Relaxed crystal structures

SrIn2As2 (P63/mmc), relaxed in r2SCAN+rVV10:
{"group": "P6_3/mmc", "cell": {"a": 4.229, "c": 18.13}, "sites": [["Sr", "2a", 0, 0, 0], ["In", "4f", "1/3", "2/3", 0.1733], ["As", "4f", "1/3", "2/3", 0.6087]]}

AgIn3As2Te2 (P-4m2), relaxed in r2SCAN+rVV10:
{"group": "P-4m2", "cell": {"a": 4.389, "c": 12.742}, "sites": [["Ag", "1a", 0, 0, 0], ["In", "1d", 0, 0, 0.5], ["In", "2f", 0.5, 0.5, 0.2669], ["As", "2g", 0, 0.5, 0.3833], ["Te", "2g", 0, 0.5, 0.8693]]}

In4As3P (I-42m), relaxed in r2SCAN+rVV10:
{"group": "I-42m", "cell": {"a": 6.031, "c": 12.061}, "sites": [["In", "8i", 0.2447, 0.2447, 0.123], ["P", "2a", 0, 0, 0], ["As", "2b", 0, 0, 0.5], ["As", "4d", 0, 0.5, 0.25]]}

In2AsP (P-4m2), relaxed in r2SCAN+rVV10:
{"group": "P-4m2", "cell": {"a": 4.231, "c": 5.98}, "sites": [["In", "2g", 0, 0.5, 0.2578], ["As", "1a", 0, 0, 0], ["P", "1c", 0.5, 0.5, 0.5]]}

InGaAsP (R3m), relaxed in r2SCAN+rVV10:
{"group": "R3m", "cell": {"a": 4.065, "c": 20.116}, "sites": [["In", "3a", 0, 0, 0], ["Ga", "3a", 0, 0, 0.4948], ["As", "3a", 0, 0, 0.6158], ["P", "3a", 0, 0, 0.1266]]}

Ga2AsP (R3m), relaxed in r2SCAN+rVV10:
{"group": "R3m", "cell": {"a": 3.918, "c": 19.195}, "sites": [["Ga", "3a", 0, 0, 0], ["Ga", "3a", 0, 0, 0.4952], ["As", "3a", 0, 0, 0.6224], ["P", "3a", 0, 0, 0.1227]]}
